Relaxed surfaces of BaCs12I14 (R-3)

Miller indices refer to the conventional cell with roughly a = 17.2 Å, c = 15.9 Å. A slab's termination, or an adsorbate's site, needn't be the most stable one. Unless it was free, the lattice is the bulk crystal's, which may come from another functional.

A (11-20) slab (2 Ba, 24 Cs and 28 I atoms), relaxed in r2SCAN:
54
Lattice="11.2423 0 0 -3.7097 14.0468 0 0 0 32.5886" pbc="T T F"
I 3.922 9.074 7.997
Cs 5.852 12.328 8.211
I 0.192 1.555 8.682
Cs 2.317 5.64 8.777
I 5.756 4.392 9.359
Cs 3.922 1.011 9.54
Cs 7.122 8.024 9.802
I -1.917 11.746 9.8
I -0.316 7.478 10.641
Cs 9.272 3.948 10.705
I 7.611 0.364 10.796
Cs 1.921 10.665 10.818
Ba 0.115 0.024 12.021
I 5.818 10.907 12.014
I 1.799 3.286 12.053
Cs 5.53 3.204 13.132
I -0.157 13.604 13.184
I 7.601 6.479 13.294
Cs -1.818 9.95 13.328
I 9.492 2.34 14.281
Cs 0.192 6.055 14.305
I 1.819 9.604 14.524
Cs 3.659 13.06 14.457
Cs 5.559 8.946 15.477
I 7.555 12.642 15.497
Cs 1.883 2.088 15.807
I 3.749 5.48 15.821
I 5.638 1.543 16.767
Cs 7.504 4.935 16.781
I -1.877 8.428 17.092
Cs 0.118 12.124 17.111
Cs 2.019 8.01 18.132
I 3.859 11.466 18.065
Cs 9.196 0.969 18.284
I -0.105 4.683 18.307
I 1.786 0.544 19.295
Cs 7.495 11.12 19.26
I 5.835 7.466 19.405
Cs 3.858 3.819 19.457
I 7.589 3.737 20.535
Ba 9.272 6.999 20.567
I -0.141 10.164 20.575
I 1.777 6.659 21.793
Cs 3.757 10.405 21.771
Cs 0.116 3.076 21.884
I 5.994 13.592 21.948
I 7.595 9.324 22.789
Cs -1.445 13.046 22.786
Cs 5.465 6.013 23.048
I 3.631 2.631 23.23
Cs 7.07 1.383 23.812
I 9.195 5.468 23.907
Cs -0.175 8.743 24.377
I 1.755 11.996 24.591

A (14-50) slab (4 Ba, 48 Cs and 56 I atoms), relaxed in r2SCAN:
108
Lattice="15.939 0 0 -5.313 26.2132 0 0 0 26.5046" pbc="T T F"
I 4.002 0.139 8.171
I -4.168 22.408 8.18
Cs 7.866 0.046 8.294
I 14.576 3.706 8.322
I 4.143 11.061 8.334
Cs 0.271 11.568 8.31
I 7.197 14.829 8.317
I -1.93 15.145 8.258
Cs 5.028 18.332 8.331
Cs -2.627 18.894 8.283
I 1.223 19.051 8.254
Cs 7.966 22.269 8.315
I 6.652 3.736 8.414
Cs 10.649 3.698 8.439
I 1.358 7.476 8.371
I 9.374 7.472 8.404
Cs 13.363 7.468 8.389
I 11.708 11.617 8.43
Cs 2.591 3.8 8.461
Cs 5.34 7.418 8.502
Cs 7.951 11.047 8.503
I 9.454 18.406 8.452
I 4.089 22.579 8.647
I 6.524 26.065 8.623
Cs -0.325 22.703 8.742
Cs -5.138 26.077 8.69
Ba 10.598 14.983 8.953
Cs 0.122 16.774 11.225
I -1.291 9.483 11.387
Cs 5.238 13.187 11.354
Cs 2.636 9.41 11.502
Cs 5.169 1.693 11.576
I 9.347 1.683 11.621
I 1.309 2.019 11.633
Cs 13.346 1.962 11.592
Cs 8.034 5.504 11.552
I 11.928 5.579 11.556
Cs 2.588 20.504 11.582
I 6.568 20.738 11.607
Cs 10.728 20.807 11.622
Ba 5.298 24.326 11.564
I 8.921 24.288 11.628
I 1.657 24.386 11.633
Cs -2.571 13.097 11.719
I 1.312 13.079 11.661
I 9.331 13.194 11.692
I 11.875 16.768 11.665
I 4.036 16.897 11.676
I -1.357 20.466 11.653
I 4.094 5.712 11.838
Cs -0.102 5.754 11.767
Cs 10.756 9.279 11.766
Cs 7.881 16.985 11.764
I 6.602 9.263 11.852
Cs 2.745 14.845 14.74
Cs -0.13 22.551 14.739
I 4.024 22.568 14.653
Cs -5.211 26.076 14.738
I 6.532 26.118 14.666
I 6.59 14.933 14.829
I -1.249 15.062 14.84
I 1.295 18.636 14.813
Cs -2.742 18.734 14.786
I 9.314 18.751 14.844
I 4.011 0.038 14.949
I 14.63 3.598 14.872
Cs 2.593 3.655 14.912
I 6.592 3.934 14.884
Cs 10.77 3.924 14.929
I 8.969 7.444 14.872
I 1.705 7.542 14.876
Ba 5.328 7.504 14.94
Cs -0.102 11.023 14.882
I 4.058 11.092 14.898
Cs 8.038 11.326 14.923
I 11.983 11.364 14.852
Cs 7.905 0.113 14.952
Cs 7.99 22.42 15.003
I -4.022 22.347 15.118
Cs 5.388 18.643 15.151
Cs 10.504 15.057 15.279
Ba 0.028 16.847 17.552
Cs -0.175 5.753 17.815
Cs 10.951 9.128 17.762
I 4.102 5.765 17.882
I 6.537 9.251 17.858
Cs 13.348 1.817 18.044
Cs 2.675 20.784 18.001
Cs 5.286 24.413 18.002
Cs 5.29 1.919 18.065
I 9.287 1.881 18.09
I 1.172 13.424 18.052
I -1.082 20.214 18.075
Cs -2.737 24.363 18.116
I 1.252 24.358 18.101
I 9.268 24.354 18.133
I 1.363 1.911 18.182
Cs 8.073 5.571 18.211
Cs 2.66 9.562 18.189
Cs 13.253 12.936 18.221
Cs 5.598 13.498 18.173
I -3.383 16.685 18.246
I 3.429 17.002 18.188
Cs 10.355 20.262 18.195
I 6.483 20.77 18.171
I 11.937 5.478 18.334
I -1.145 9.423 18.324
I 9.403 12.779 18.251

A (10-10) slab (3 Ba, 36 Cs and 42 I atoms), relaxed in r2SCAN:
81
Lattice="15.939 0 0 0 17.1606 0 0 0 30.8855" pbc="T T F"
I 13.994 14.851 7.98
Cs 1.943 14.796 8.139
Cs 10.103 14.701 8.275
I 6.076 14.631 8.387
I 9.134 1.19 9.038
I 1.163 1.22 9.093
Cs 13.132 1.281 9.075
Cs 5.123 1.11 9.183
I 4.055 4.753 9.716
Cs 0.183 5.216 9.811
Cs 7.874 4.692 9.867
I 11.68 5.207 9.894
I 7.27 8.441 10.384
I 14.073 8.692 10.412
Cs 13.56 12.477 10.948
Ba 10.667 8.43 11.035
Cs 5.363 11.892 10.973
I 9.669 11.922 11.02
I 1.475 12.517 11.057
I 11.803 15.915 11.722
Cs 7.895 15.831 11.759
I 4.045 16.086 12.226
Cs 15.784 16.124 12.158
Cs 2.569 2.549 12.547
I 14.565 2.615 12.462
Cs 10.684 2.333 12.782
I 6.553 2.354 12.822
Cs 5.207 6.274 13.07
I 1.273 6.089 13.383
I 9.324 6.191 13.401
Cs 13.328 6.075 13.479
Cs 0.163 9.791 13.614
I 11.876 9.701 14.036
I 4.068 9.84 14.064
Cs 7.903 9.895 14.165
I 14.674 13.354 14.629
Cs 2.667 13.381 14.653
I 6.615 13.619 14.701
Cs 10.788 13.683 14.708
Ba 5.313 0 15.443
I 8.949 17.115 15.372
I 1.677 0.046 15.514
I 4.011 3.541 16.184
Cs 15.777 3.477 16.178
Cs 7.959 3.779 16.232
I 11.891 3.807 16.257
Cs 2.723 7.266 16.72
I 6.558 7.32 16.821
I 14.689 7.46 16.85
Cs 10.463 7.37 17.271
Cs 13.237 11.085 17.407
I 1.302 10.97 17.485
I 9.353 11.071 17.503
Cs 5.419 10.887 17.815
I 4.073 14.806 18.064
Cs 15.881 14.828 18.104
Cs 8.057 14.612 18.338
I 12 14.545 18.423
Cs 10.781 1.036 18.727
I 6.581 1.075 18.659
Cs 2.731 1.33 19.127
I 14.762 1.245 19.163
I 9.151 4.643 19.828
Cs 13.005 4.684 19.938
I 0.957 5.239 19.866
Cs 5.263 5.269 19.913
Ba 15.898 8.731 19.85
I 12.492 8.469 20.473
I 3.356 8.72 20.502
I 14.885 11.954 20.991
Cs 2.752 12.468 21.019
Cs 10.443 11.944 21.075
I 6.571 12.407 21.17
Cs 5.503 16.05 21.702
I 9.463 15.941 21.793
Cs 13.433 15.88 21.811
I 1.492 15.97 21.848
I 4.55 2.529 22.499
Cs 0.523 2.459 22.61
Cs 8.683 2.364 22.746
I 12.571 2.31 22.906

A (10-11) slab (1 Ba, 12 Cs and 14 I atoms), relaxed in r2SCAN:
27
Lattice="11.2423 0 0 -1.8549 11.0882 0 0 0 26.4544" pbc="T T F"
I 10.034 5.172 8.156
Cs 2.264 3.856 8.633
I 5.769 2.559 8.98
Cs 9.442 1.611 9.203
I 1.805 0.263 10.069
Cs 3.756 10.116 10.272
I 7.555 9.126 10.756
Cs -0.062 7.492 10.866
Cs 7.505 5.188 11.212
I 3.647 6.337 11.253
I 0.03 3.559 12.183
Cs 3.913 2.614 12.464
I 7.674 1.272 12.846
Ba 0 0 13.227
I 1.713 9.816 13.608
Cs 5.474 8.475 13.991
I 9.358 7.529 14.271
I 5.741 4.751 15.201
Cs 1.883 5.9 15.243
Cs 9.449 3.596 15.589
I 1.832 1.963 15.699
Cs 5.632 0.972 16.182
I 7.582 10.825 16.386
Cs -0.055 9.477 17.251
I 3.618 8.529 17.475
Cs 7.123 7.232 17.822
I -0.647 5.916 18.298
